Relaxed structures from a DFT study of an adatom of Au on free-standing monolayer 2H-MoS2

They can include metastable forms and reference structures, such as a clean host or a free molecule. Learned potentials proposed many of the starting structures, and made any amorphous part.

A slab (AuMo36S72, charge -1, net moment 2 μB), relaxed in HSE06:
109
Lattice="18.902 0 0 -9.451 16.3696 0 0 0 19" pbc="T T F"
S -0.001 1.818 6.77
S 3.152 1.816 6.769
S 6.302 1.819 6.765
S 9.451 1.819 6.762
S 12.602 1.817 6.762
S 15.754 1.819 6.765
S -1.575 4.546 6.764
S 1.577 4.545 6.766
S 4.725 4.548 6.764
S 7.876 4.546 6.761
S 11.028 4.547 6.761
S 14.176 4.548 6.762
S -3.148 7.276 6.762
S 0 7.275 6.763
S 3.15 7.273 6.763
S 6.302 7.276 6.762
S 9.45 7.276 6.761
S 12.602 7.274 6.762
S -4.726 10.004 6.763
S -1.576 10.003 6.763
S 1.576 10.004 6.762
S 4.725 10.005 6.763
S 7.876 10.002 6.763
S 11.028 10.004 6.764
S -6.302 12.731 6.769
S -3.151 12.734 6.766
S -0.001 12.733 6.763
S 3.151 12.731 6.763
S 6.304 12.734 6.766
S 9.452 12.732 6.769
S -7.874 15.46 6.778
S -4.727 15.462 6.769
S -1.575 15.459 6.764
S 1.577 15.46 6.762
S 4.725 15.461 6.764
S 7.877 15.46 6.77
Mo 3.156 0.004 8.318
Mo 6.304 0 8.311
Mo 9.452 0 8.307
Mo 12.601 0 8.308
Mo 15.749 0.001 8.311
Mo 18.897 0.003 8.318
Mo -1.576 2.73 8.311
Mo 1.576 2.727 8.314
Mo 4.728 2.73 8.311
Mo 7.878 2.729 8.307
Mo 11.027 2.728 8.306
Mo 14.176 2.729 8.308
Mo -3.15 5.457 8.307
Mo 0 5.457 8.309
Mo 3.151 5.457 8.309
Mo 6.302 5.457 8.307
Mo 9.452 5.456 8.306
Mo 12.602 5.456 8.306
Mo -4.725 8.184 8.307
Mo -1.575 8.185 8.307
Mo 1.576 8.185 8.307
Mo 4.726 8.185 8.307
Mo 7.876 8.184 8.307
Mo 11.026 8.183 8.307
Mo -6.299 10.91 8.31
Mo -3.15 10.913 8.309
Mo 0 10.913 8.308
Mo 3.15 10.913 8.307
Mo 6.301 10.913 8.309
Mo 9.451 10.91 8.31
Mo -4.726 13.642 8.314
Mo -1.574 13.641 8.309
Mo 1.576 13.641 8.308
Mo 4.725 13.641 8.309
Mo 7.877 13.641 8.314
Mo 11.026 13.634 8.318
S -7.873 15.46 9.849
S -0.004 1.826 9.861
S 3.155 1.824 9.861
S 6.305 1.821 9.855
S 9.452 1.82 9.852
S 12.601 1.818 9.852
S 15.75 1.821 9.855
S -1.577 4.549 9.855
S 1.577 4.55 9.855
S 7.877 4.546 9.852
S 11.028 4.547 9.851
S 14.175 4.549 9.852
S 4.727 4.551 9.854
S -3.149 7.276 9.852
S 0 7.277 9.853
S 3.15 7.275 9.853
S 6.302 7.276 9.852
S 9.45 7.275 9.852
S 12.602 7.273 9.852
S -4.724 10.001 9.854
S -1.574 10.002 9.853
S 1.576 10.004 9.852
S 4.724 10.004 9.853
S 7.874 9.999 9.854
S 11.028 10 9.854
S -6.297 12.724 9.86
S -3.147 12.731 9.855
S 0 12.732 9.853
S 3.15 12.73 9.853
S 6.3 12.731 9.855
S 9.447 12.725 9.86
S -4.718 15.461 9.861
S -1.572 15.459 9.854
S 1.577 15.46 9.853
S 4.722 15.46 9.854
S 7.868 15.459 9.861
Au -7.862 15.471 12.239

A slab (AuMo36S72, charge +1), relaxed in rev-vdW-DF2:
109
Lattice="19.0201 0 0 -9.5101 16.4719 0 0 0 19" pbc="T T F"
S 9.511 1.832 6.846
S 12.679 1.832 6.846
S -1.587 4.579 6.85
S 4.758 4.579 6.85
S 7.927 4.576 6.846
S 11.095 4.575 6.845
S 14.264 4.575 6.846
S -3.17 7.32 6.847
S 0 7.321 6.848
S 3.171 7.321 6.848
S 6.341 7.32 6.847
S 9.511 7.319 6.846
S 12.68 7.319 6.846
S -4.753 10.062 6.849
S -1.585 10.066 6.848
S 1.585 10.066 6.848
S 4.755 10.066 6.849
S 7.924 10.062 6.85
S -6.335 12.802 6.85
S 0.001 12.811 6.848
S 3.17 12.812 6.849
S -4.745 15.557 6.85
S -1.58 15.557 6.849
S 1.585 15.557 6.847
S -0.005 1.838 6.85
S 3.176 1.838 6.85
S 6.343 1.832 6.851
S 15.848 1.832 6.852
S 1.585 4.576 6.852
S 11.095 10.063 6.852
S -3.169 12.811 6.852
S 6.34 12.811 6.852
S 9.506 12.803 6.85
S -7.925 15.556 6.868
S 4.751 15.557 6.85
S 7.915 15.557 6.85
Mo 3.197 0.015 8.423
Mo 6.349 0 8.421
Mo 9.513 0.002 8.416
Mo 12.678 0.002 8.416
Mo 15.842 0 8.421
Mo 18.994 0.015 8.423
Mo 1.585 2.747 8.421
Mo 7.929 2.747 8.417
Mo 11.095 2.747 8.415
Mo 14.262 2.747 8.417
Mo -1.589 2.752 8.421
Mo 4.759 2.752 8.421
Mo -0.001 5.492 8.418
Mo 3.172 5.492 8.418
Mo 6.344 5.492 8.416
Mo 9.511 5.49 8.415
Mo 12.679 5.49 8.415
Mo 15.847 5.492 8.416
Mo -1.586 8.235 8.417
Mo 1.585 8.236 8.417
Mo 4.756 8.235 8.417
Mo 7.926 8.232 8.416
Mo 11.095 8.232 8.417
Mo 14.265 8.232 8.416
Mo -6.335 10.974 8.421
Mo -3.169 10.979 8.418
Mo 0 10.981 8.417
Mo 3.17 10.981 8.417
Mo 6.34 10.979 8.418
Mo 9.506 10.974 8.421
Mo -4.753 13.726 8.421
Mo -1.582 13.727 8.418
Mo 1.585 13.727 8.417
Mo 4.753 13.727 8.419
Mo 7.924 13.726 8.422
Mo 11.096 13.696 8.423
S -7.924 15.556 9.903
S -0.009 1.844 9.987
S 3.179 1.844 9.987
S 6.348 1.835 9.987
S 9.513 1.832 9.985
S 12.677 1.832 9.985
S 15.843 1.835 9.987
S -1.589 4.584 9.987
S 1.585 4.581 9.987
S 4.76 4.584 9.986
S 7.928 4.577 9.985
S 11.095 4.575 9.983
S 14.262 4.577 9.985
S -3.171 7.32 9.985
S 0 7.323 9.986
S 3.171 7.323 9.986
S 6.341 7.32 9.985
S 9.51 7.317 9.985
S 12.68 7.317 9.985
S -4.749 10.057 9.986
S -1.583 10.065 9.986
S 1.585 10.066 9.985
S 4.754 10.065 9.986
S 7.92 10.058 9.987
S 11.095 10.057 9.987
S -6.331 12.796 9.987
S -3.165 12.809 9.987
S 0.002 12.811 9.986
S 3.168 12.811 9.986
S 6.336 12.809 9.988
S 9.503 12.796 9.987
S -4.738 15.557 9.987
S -1.575 15.556 9.986
S 1.585 15.558 9.985
S 4.745 15.556 9.987
S 7.909 15.557 9.988
Au -7.92 15.557 12.155

A slab (AuMo81S162, charge +1), relaxed in r2SCAN+rVV10:
244
Lattice="28.5506 0 0 -14.2753 24.7256 0 0 0 19" pbc="T T F"
S -0.007 1.842 6.885
S 3.179 1.843 6.884
S 6.349 1.834 6.888
S 9.52 1.834 6.881
S 12.691 1.833 6.877
S 15.862 1.833 6.875
S 19.032 1.833 6.877
S 22.203 1.834 6.881
S 25.374 1.834 6.888
S -1.59 4.582 6.885
S 1.586 4.58 6.887
S 4.763 4.583 6.884
S 7.934 4.58 6.881
S 11.105 4.58 6.877
S 14.276 4.58 6.875
S 17.447 4.58 6.875
S 20.618 4.58 6.877
S 23.789 4.58 6.881
S -3.175 7.327 6.879
S -0.001 7.325 6.88
S 3.173 7.326 6.88
S 6.348 7.327 6.878
S 9.519 7.326 6.877
S 12.691 7.326 6.875
S 15.862 7.326 6.875
S 19.033 7.326 6.875
S 22.204 7.326 6.877
S -4.76 10.073 6.876
S -1.587 10.072 6.876
S 1.586 10.072 6.877
S 4.76 10.072 6.876
S 7.932 10.073 6.876
S 11.104 10.073 6.875
S 14.276 10.072 6.875
S 17.447 10.072 6.875
S 20.619 10.073 6.875
S -6.346 12.819 6.876
S -3.173 12.82 6.875
S 0 12.82 6.875
S 3.173 12.82 6.875
S 6.346 12.82 6.875
S 9.518 12.819 6.876
S 12.69 12.819 6.877
S 15.862 12.818 6.877
S 19.033 12.819 6.877
S -7.931 15.565 6.879
S -4.76 15.568 6.876
S -1.587 15.568 6.875
S 1.586 15.568 6.874
S 4.759 15.568 6.875
S 7.932 15.568 6.876
S 11.103 15.565 6.879
S 14.276 15.564 6.881
S 17.447 15.564 6.881
S -9.516 18.31 6.885
S -6.345 18.315 6.88
S -3.173 18.316 6.877
S 0 18.316 6.875
S 3.173 18.316 6.875
S 6.346 18.316 6.877
S 9.518 18.315 6.88
S 12.688 18.31 6.885
S 15.862 18.31 6.888
S -11.097 21.051 6.884
S -7.93 21.062 6.887
S -4.758 21.064 6.88
S -1.586 21.064 6.876
S 1.586 21.064 6.875
S 4.759 21.064 6.876
S 7.931 21.064 6.88
S 11.102 21.062 6.887
S 14.269 21.051 6.884
S -12.689 23.81 6.9
S -9.504 23.81 6.884
S -6.339 23.811 6.885
S -3.17 23.812 6.879
S 0.001 23.811 6.876
S 3.172 23.811 6.876
S 6.343 23.812 6.879
S 9.512 23.811 6.885
S 12.677 23.81 6.885
Mo 3.201 0.016 8.441
Mo 6.354 0 8.444
Mo 9.523 0.003 8.437
Mo 12.692 0.002 8.433
Mo 15.862 0.002 8.432
Mo 19.031 0.002 8.433
Mo 22.201 0.003 8.438
Mo 25.369 0 8.445
Mo 28.523 0.016 8.442
Mo 1.586 2.749 8.444
Mo 11.107 2.75 8.434
Mo 14.277 2.749 8.432
Mo 17.447 2.749 8.432
Mo 20.616 2.75 8.435
Mo -1.591 2.756 8.445
Mo 4.763 2.756 8.444
Mo 7.936 2.75 8.439
Mo 23.787 2.75 8.44
Mo -0.002 5.497 8.439
Mo 3.175 5.497 8.439
Mo 6.35 5.498 8.437
Mo 9.521 5.496 8.434
Mo 12.691 5.496 8.432
Mo 15.862 5.495 8.431
Mo 19.032 5.496 8.432
Mo 22.202 5.496 8.435
Mo 25.373 5.498 8.437
Mo -4.761 8.243 8.433
Mo -1.588 8.242 8.434
Mo 1.586 8.242 8.435
Mo 4.76 8.242 8.434
Mo 7.934 8.243 8.433
Mo 11.105 8.242 8.432
Mo 14.276 8.241 8.431
Mo 17.447 8.241 8.431
Mo 20.618 8.242 8.432
Mo -6.346 10.988 8.432
Mo -3.174 10.989 8.431
Mo 0 10.989 8.431
Mo 3.173 10.989 8.431
Mo 6.346 10.989 8.431
Mo 9.518 10.988 8.431
Mo 12.69 10.987 8.432
Mo 15.862 10.987 8.432
Mo 19.033 10.987 8.432
Mo -7.931 13.733 8.433
Mo -4.759 13.735 8.431
Mo -1.587 13.736 8.43
Mo 1.586 13.736 8.43
Mo 4.759 13.736 8.43
Mo 7.932 13.735 8.431
Mo 11.104 13.733 8.433
Mo 14.275 13.732 8.434
Mo 17.448 13.732 8.434
Mo -6.345 16.482 8.434
Mo -3.173 16.483 8.431
Mo 0 16.484 8.43
Mo 3.173 16.484 8.43
Mo 6.345 16.483 8.431
Mo 9.517 16.482 8.434
Mo 12.689 16.477 8.437
Mo 15.862 16.477 8.439
Mo 19.034 16.477 8.437
Mo -11.098 19.223 8.444
Mo -7.93 19.228 8.439
Mo -4.758 19.231 8.435
Mo -1.586 19.232 8.431
Mo 1.586 19.232 8.43
Mo 4.759 19.232 8.431
Mo 7.931 19.231 8.435
Mo 11.102 19.228 8.44
Mo 14.271 19.223 8.444
Mo 15.862 21.946 8.441
Mo -9.515 21.977 8.444
Mo -6.341 21.979 8.439
Mo -3.171 21.979 8.434
Mo 0.001 21.98 8.431
Mo 3.172 21.98 8.431
Mo 6.343 21.98 8.434
Mo 9.514 21.979 8.44
Mo 12.688 21.977 8.444
S -12.688 23.809 9.904
S -0.008 1.845 9.998
S 3.181 1.844 9.997
S 6.355 1.837 9.997
S 9.525 1.835 9.993
S 12.693 1.833 9.989
S 15.862 1.833 9.988
S 19.03 1.833 9.989
S 22.198 1.835 9.993
S 25.368 1.837 9.997
S -1.592 4.59 9.996
S 1.586 4.586 9.996
S 4.765 4.59 9.995
S 7.937 4.584 9.993
S 11.108 4.581 9.99
S 14.277 4.58 9.988
S 17.446 4.58 9.988
S 20.615 4.581 9.99
S 23.786 4.584 9.993
S -3.176 7.331 9.991
S -0.001 7.331 9.992
S 3.174 7.331 9.992
S 6.349 7.331 9.991
S 9.521 7.329 9.989
S 12.691 7.327 9.988
S 15.862 7.326 9.987
S 19.032 7.327 9.988
S 22.203 7.329 9.989
S -4.76 10.075 9.988
S -1.587 10.075 9.988
S 1.586 10.076 9.988
S 4.76 10.075 9.988
S 7.933 10.075 9.988
S 11.104 10.073 9.988
S 14.276 10.071 9.988
S 17.447 10.071 9.988
S 20.619 10.073 9.988
S -6.344 12.818 9.988
S -3.172 12.821 9.987
S 0 12.821 9.986
S 3.172 12.821 9.986
S 6.345 12.821 9.987
S 9.517 12.818 9.988
S 12.689 12.816 9.989
S 15.862 12.815 9.99
S 19.034 12.816 9.989
S -7.928 15.562 9.991
S -4.757 15.566 9.988
S -1.586 15.568 9.986
S 1.586 15.568 9.985
S 4.758 15.568 9.986
S 7.93 15.566 9.988
S 11.101 15.562 9.991
S 14.274 15.56 9.993
S 17.449 15.56 9.993
S -9.51 18.304 9.996
S -6.341 18.312 9.992
S -3.17 18.314 9.988
S 0.001 18.315 9.986
S 3.172 18.315 9.986
S 6.343 18.314 9.988
S 9.513 18.312 9.992
S 12.683 18.304 9.996
S 15.862 18.304 9.997
S -11.096 21.049 9.997
S 14.269 21.048 9.998
S -7.925 21.059 9.996
S -4.753 21.061 9.992
S -1.584 21.062 9.988
S 1.586 21.063 9.987
S 4.756 21.062 9.988
S 7.926 21.061 9.992
S 11.097 21.059 9.996
S -9.502 23.811 9.997
S -6.331 23.81 9.996
S -3.166 23.811 9.991
S 0.002 23.811 9.988
S 3.17 23.811 9.988
S 6.338 23.811 9.991
S 9.504 23.81 9.996
S 12.673 23.811 9.998
Au -12.677 23.807 12.126

A slab (AuMo36S72, net moment 1 μB), relaxed in rev-vdW-DF2:
109
Lattice="19.0201 0 0 -9.5101 16.4719 0 0 0 19" pbc="T T F"
S -0.001 1.83 6.777
S 3.17 1.831 6.775
S 6.341 1.83 6.772
S 9.511 1.83 6.771
S 12.681 1.83 6.772
S 15.85 1.831 6.776
S -1.585 4.576 6.775
S 1.585 4.573 6.776
S 4.755 4.576 6.772
S 7.926 4.576 6.771
S 11.096 4.576 6.771
S 14.266 4.576 6.774
S -3.17 7.321 6.774
S 0 7.32 6.774
S 3.17 7.32 6.773
S 6.34 7.321 6.772
S 9.511 7.321 6.772
S 12.681 7.321 6.774
S -4.754 10.066 6.775
S -1.586 10.066 6.774
S 1.585 10.066 6.773
S 4.756 10.067 6.773
S 7.925 10.066 6.774
S 11.096 10.066 6.776
S -6.34 12.81 6.777
S -3.172 12.812 6.777
S 0 12.811 6.773
S 3.171 12.812 6.773
S 6.342 12.813 6.777
S 9.51 12.81 6.777
S -7.925 15.556 6.775
S -4.754 15.556 6.775
S -1.584 15.556 6.773
S 1.586 15.556 6.772
S 4.755 15.557 6.775
S 7.924 15.558 6.778
Mo -0.003 0.002 8.346
Mo 3.174 0.001 8.343
Mo 6.343 0.001 8.341
Mo 9.511 0 8.339
Mo 12.68 0 8.34
Mo 15.847 0.001 8.344
Mo -1.587 2.747 8.344
Mo 1.585 2.744 8.346
Mo 4.757 2.747 8.341
Mo 7.926 2.746 8.338
Mo 11.095 2.745 8.338
Mo 14.264 2.746 8.341
Mo -3.17 5.491 8.342
Mo 0 5.491 8.343
Mo 3.171 5.491 8.341
Mo 6.341 5.491 8.339
Mo 9.51 5.491 8.338
Mo 12.68 5.491 8.34
Mo -4.754 8.235 8.342
Mo -1.585 8.236 8.342
Mo 1.585 8.236 8.34
Mo 4.755 8.236 8.339
Mo 7.925 8.235 8.34
Mo 11.095 8.235 8.341
Mo -6.339 10.978 8.344
Mo -3.17 10.981 8.343
Mo 0 10.981 8.341
Mo 3.17 10.981 8.34
Mo 6.34 10.981 8.342
Mo 9.51 10.978 8.344
Mo -7.925 13.723 8.345
Mo -4.755 13.727 8.346
Mo -1.585 13.727 8.342
Mo 1.585 13.727 8.34
Mo 4.755 13.727 8.342
Mo 7.926 13.727 8.347
S -0.003 1.836 9.916
S 3.175 1.835 9.914
S 6.343 1.832 9.908
S 9.511 1.831 9.906
S 12.679 1.831 9.908
S 15.847 1.832 9.911
S -1.586 4.578 9.911
S 1.586 4.576 9.911
S 4.757 4.577 9.908
S 7.926 4.576 9.906
S 11.095 4.575 9.906
S 14.264 4.576 9.909
S -3.17 7.321 9.91
S 0.001 7.321 9.909
S 3.171 7.321 9.908
S 6.34 7.32 9.907
S 9.51 7.319 9.908
S 12.68 7.319 9.909
S -4.753 10.064 9.911
S -1.584 10.066 9.909
S 1.586 10.066 9.908
S 4.755 10.065 9.908
S 7.924 10.063 9.91
S 11.095 10.063 9.911
S -6.337 12.806 9.915
S -3.169 12.812 9.911
S 0.001 12.811 9.908
S 3.17 12.811 9.908
S 6.339 12.811 9.911
S 9.508 12.806 9.916
S -7.921 15.556 9.89
S -4.749 15.558 9.914
S -1.582 15.557 9.909
S 1.585 15.557 9.907
S 4.752 15.557 9.91
S 7.919 15.557 9.916
Au -7.846 15.516 12.229

A slab (AuMo81S162, net moment 1 μB), relaxed in r2SCAN+rVV10:
244
Lattice="28.5506 0 0 -14.2753 24.7256 0 0 0 19" pbc="T T F"
S -0.003 1.835 6.81
S 3.174 1.835 6.809
S 6.346 1.832 6.812
S 9.517 1.832 6.813
S 12.689 1.831 6.814
S 15.861 1.831 6.814
S 19.034 1.831 6.814
S 22.206 1.832 6.814
S 25.377 1.832 6.814
S -1.587 4.58 6.814
S 1.586 4.579 6.814
S 4.759 4.58 6.812
S 7.931 4.579 6.813
S 11.103 4.579 6.814
S 14.275 4.579 6.814
S 17.448 4.579 6.814
S 20.62 4.579 6.814
S 23.792 4.579 6.814
S -3.172 7.326 6.814
S 0 7.326 6.814
S 3.172 7.326 6.814
S 6.344 7.326 6.814
S 9.517 7.326 6.814
S 12.689 7.326 6.814
S 15.861 7.326 6.814
S 19.034 7.326 6.814
S 22.206 7.326 6.814
S -4.758 10.073 6.814
S -1.586 10.073 6.814
S 1.586 10.073 6.814
S 4.758 10.073 6.814
S 7.931 10.073 6.814
S 11.103 10.073 6.814
S 14.275 10.073 6.814
S 17.448 10.073 6.814
S 20.62 10.073 6.814
S -6.345 12.821 6.814
S -3.172 12.821 6.814
S 0 12.821 6.814
S 3.172 12.821 6.814
S 6.345 12.821 6.814
S 9.517 12.821 6.814
S 12.689 12.821 6.814
S 15.861 12.821 6.814
S 19.034 12.821 6.814
S -7.931 15.568 6.814
S -4.758 15.568 6.814
S -1.586 15.568 6.814
S 1.586 15.568 6.814
S 4.758 15.568 6.814
S 7.931 15.568 6.814
S 11.103 15.568 6.814
S 14.275 15.568 6.813
S 17.448 15.568 6.814
S -9.516 18.314 6.813
S -6.345 18.315 6.815
S -3.172 18.315 6.814
S 0 18.315 6.814
S 3.172 18.315 6.814
S 6.345 18.315 6.814
S 9.517 18.315 6.814
S 12.688 18.314 6.813
S 15.862 18.314 6.813
S -11.101 21.059 6.809
S -7.931 21.062 6.814
S -4.758 21.062 6.814
S -1.586 21.062 6.814
S 1.586 21.062 6.814
S 4.758 21.062 6.814
S 7.931 21.062 6.814
S 11.103 21.063 6.814
S 14.273 21.059 6.81
S -12.69 23.81 6.806
S -9.513 23.809 6.809
S -6.343 23.809 6.812
S -3.172 23.81 6.814
S 0 23.81 6.814
S 3.172 23.81 6.814
S 6.345 23.81 6.814
S 9.515 23.81 6.813
S 12.685 23.81 6.81
Mo 3.177 0.003 8.361
Mo 6.347 0 8.367
Mo 9.517 0 8.369
Mo 12.689 0 8.37
Mo 15.861 0 8.37
Mo 19.034 0 8.37
Mo 22.206 0 8.369
Mo 25.376 0 8.369
Mo 28.546 0.003 8.362
Mo -1.588 2.749 8.369
Mo 1.586 2.746 8.368
Mo 4.76 2.749 8.367
Mo 7.931 2.748 8.368
Mo 11.103 2.747 8.369
Mo 14.275 2.747 8.37
Mo 17.448 2.747 8.37
Mo 20.62 2.747 8.37
Mo 23.791 2.748 8.37
Mo -3.173 5.495 8.37
Mo 0 5.494 8.37
Mo 3.173 5.494 8.369
Mo 6.345 5.495 8.369
Mo 9.517 5.495 8.369
Mo 12.689 5.495 8.37
Mo 15.861 5.495 8.37
Mo 19.034 5.495 8.37
Mo 22.206 5.495 8.37
Mo -4.758 8.242 8.37
Mo -1.586 8.242 8.37
Mo 1.586 8.242 8.37
Mo 4.758 8.242 8.37
Mo 7.931 8.242 8.37
Mo 11.103 8.242 8.37
Mo 14.275 8.242 8.37
Mo 17.448 8.242 8.37
Mo 20.62 8.242 8.37
Mo -6.345 10.989 8.37
Mo -3.172 10.989 8.37
Mo 0 10.989 8.37
Mo 3.172 10.989 8.37
Mo 6.345 10.989 8.37
Mo 9.517 10.989 8.37
Mo 12.689 10.989 8.37
Mo 15.861 10.989 8.37
Mo 19.034 10.989 8.37
Mo -7.931 13.736 8.37
Mo -4.758 13.736 8.37
Mo -1.586 13.736 8.37
Mo 1.586 13.736 8.37
Mo 4.758 13.736 8.37
Mo 7.931 13.736 8.37
Mo 11.103 13.736 8.37
Mo 14.275 13.736 8.37
Mo 17.448 13.736 8.37
Mo -9.517 16.483 8.37
Mo -6.345 16.484 8.37
Mo -3.172 16.484 8.37
Mo 0 16.484 8.37
Mo 3.172 16.484 8.37
Mo 6.345 16.484 8.37
Mo 9.517 16.484 8.37
Mo 12.689 16.483 8.369
Mo 15.862 16.483 8.369
Mo -11.102 19.229 8.368
Mo -7.931 19.231 8.37
Mo -4.758 19.231 8.37
Mo -1.586 19.231 8.37
Mo 1.586 19.231 8.37
Mo 4.758 19.231 8.37
Mo 7.931 19.231 8.37
Mo 11.103 19.231 8.37
Mo 14.275 19.229 8.368
Mo -9.518 21.979 8.369
Mo -6.345 21.979 8.37
Mo -3.172 21.978 8.37
Mo 0 21.978 8.37
Mo 3.172 21.978 8.37
Mo 6.345 21.978 8.37
Mo 9.517 21.979 8.37
Mo 12.691 21.979 8.369
Mo 15.862 21.973 8.362
S -0.002 1.832 9.925
S 3.175 1.832 9.925
S 6.346 1.832 9.923
S 9.517 1.832 9.925
S 12.689 1.831 9.925
S 15.861 1.831 9.925
S 19.034 1.831 9.925
S 22.206 1.832 9.925
S 25.377 1.832 9.925
S -1.587 4.579 9.926
S 1.586 4.577 9.925
S 4.759 4.579 9.924
S 7.931 4.579 9.925
S 11.103 4.579 9.925
S 14.275 4.579 9.925
S 17.448 4.579 9.925
S 20.62 4.579 9.925
S 23.792 4.579 9.926
S -3.172 7.326 9.925
S 0 7.326 9.926
S 3.172 7.326 9.925
S 6.345 7.326 9.925
S 9.517 7.326 9.925
S 12.689 7.326 9.925
S 15.861 7.326 9.925
S 19.034 7.326 9.925
S 22.206 7.326 9.925
S -4.758 10.073 9.925
S -1.586 10.073 9.925
S 1.586 10.073 9.925
S 4.758 10.073 9.925
S 7.931 10.073 9.925
S 11.103 10.073 9.925
S 14.275 10.073 9.925
S 17.448 10.073 9.925
S 20.62 10.073 9.925
S -6.345 12.821 9.925
S -3.172 12.821 9.925
S 0 12.821 9.925
S 3.172 12.821 9.925
S 6.345 12.821 9.925
S 9.517 12.821 9.925
S 12.689 12.821 9.925
S 15.861 12.821 9.925
S 19.034 12.821 9.925
S -7.931 15.568 9.926
S -4.758 15.568 9.925
S -1.586 15.568 9.925
S 1.586 15.568 9.925
S 4.758 15.568 9.925
S 7.931 15.568 9.925
S 11.103 15.568 9.925
S 14.275 15.568 9.925
S 17.447 15.568 9.926
S -9.517 18.315 9.926
S -6.345 18.315 9.926
S -3.172 18.315 9.925
S 0 18.315 9.925
S 3.172 18.315 9.925
S 6.345 18.315 9.925
S 9.517 18.315 9.925
S 12.689 18.314 9.925
S 15.862 18.314 9.925
S -11.104 21.061 9.925
S -7.932 21.064 9.925
S -4.759 21.063 9.926
S -1.586 21.062 9.925
S 1.586 21.062 9.925
S 4.758 21.062 9.925
S 7.931 21.063 9.926
S 11.104 21.063 9.925
S 14.276 21.061 9.925
S -12.687 23.809 9.893
S -9.515 23.812 9.925
S -6.344 23.81 9.925
S -3.172 23.81 9.925
S 0 23.81 9.925
S 3.172 23.81 9.925
S 6.345 23.81 9.925
S 9.516 23.81 9.926
S 12.687 23.811 9.926
Au -12.576 23.76 12.194

A slab (AuMo36S72, charge -1), relaxed in rev-vdW-DF2:
109
Lattice="19.0201 0 0 -9.5101 16.4719 0 0 0 19" pbc="T T F"
S 0 1.815 6.878
S 3.166 1.83 6.857
S 6.338 1.829 6.855
S 9.51 1.828 6.853
S 12.682 1.829 6.855
S 15.854 1.83 6.858
S -1.581 4.57 6.867
S 1.581 4.57 6.867
S 4.751 4.577 6.857
S 7.923 4.577 6.853
S 11.097 4.577 6.853
S 14.269 4.577 6.857
S -3.168 7.322 6.863
S 0 7.32 6.866
S 3.167 7.322 6.863
S 6.336 7.323 6.856
S 9.51 7.323 6.855
S 12.684 7.324 6.857
S -4.758 10.072 6.867
S -1.586 10.066 6.866
S 1.585 10.067 6.866
S 4.758 10.072 6.866
S 7.923 10.07 6.857
S 11.097 10.07 6.857
S -6.353 12.819 6.878
S -3.177 12.811 6.867
S 0 12.809 6.863
S 3.177 12.811 6.867
S 6.353 12.819 6.878
S 9.51 12.829 6.873
S -7.94 15.548 6.874
S 7.94 15.548 6.874
S -4.758 15.553 6.857
S -1.585 15.552 6.857
S 1.585 15.552 6.857
S 4.758 15.553 6.857
Mo 6.341 -0.001 8.422
Mo 12.679 -0.001 8.422
Mo 1.587 2.74 8.436
Mo 4.754 2.747 8.422
Mo 7.925 2.745 8.42
Mo 11.095 2.745 8.42
Mo 14.266 2.747 8.422
Mo 17.433 2.74 8.436
Mo -3.169 5.491 8.429
Mo 0 5.49 8.434
Mo 3.169 5.491 8.429
Mo 6.339 5.491 8.422
Mo 9.51 5.491 8.419
Mo 12.682 5.492 8.423
Mo -4.755 8.237 8.429
Mo -1.584 8.236 8.433
Mo 1.584 8.236 8.433
Mo 4.755 8.237 8.429
Mo 7.924 8.236 8.422
Mo 11.096 8.236 8.422
Mo -3.17 10.981 8.434
Mo 0 10.981 8.433
Mo 3.17 10.981 8.434
Mo 6.346 10.982 8.435
Mo 9.51 10.985 8.412
Mo 12.674 10.982 8.436
Mo -4.758 13.731 8.436
Mo -1.586 13.726 8.429
Mo 1.586 13.726 8.429
Mo 4.759 13.731 8.435
Mo -6.343 16.47 8.413
Mo 0 16.47 8.423
Mo 6.343 16.47 8.413
Mo 7.937 13.733 8.462
Mo 11.083 13.733 8.463
Mo 9.51 16.459 8.463
S 0 1.835 10.017
S 3.175 1.824 9.997
S 6.34 1.831 9.987
S 9.51 1.832 9.988
S 12.68 1.83 9.987
S 15.845 1.824 9.997
S -1.587 4.573 10
S 1.587 4.573 9.999
S 4.756 4.574 9.993
S 7.926 4.575 9.988
S 11.094 4.575 9.988
S 14.264 4.574 9.993
S -3.171 7.32 9.998
S 0 7.321 10.002
S 3.171 7.32 9.997
S 6.342 7.321 9.993
S 9.51 7.32 9.987
S 12.678 7.321 9.993
S -4.758 10.066 9.999
S -1.585 10.066 10.002
S 1.585 10.066 10.001
S 4.758 10.066 9.999
S 7.933 10.065 9.996
S 11.087 10.065 9.997
S -6.336 12.809 10.017
S -3.171 12.814 9.999
S 0 12.813 9.997
S 3.171 12.814 9.999
S 6.336 12.809 10.016
S 9.51 12.823 10.046
S -7.935 15.552 10.046
S -4.758 15.564 9.997
S -1.586 15.559 9.993
S 1.586 15.559 9.993
S 4.758 15.564 9.997
S 7.934 15.552 10.045
Au 9.512 14.641 12.147
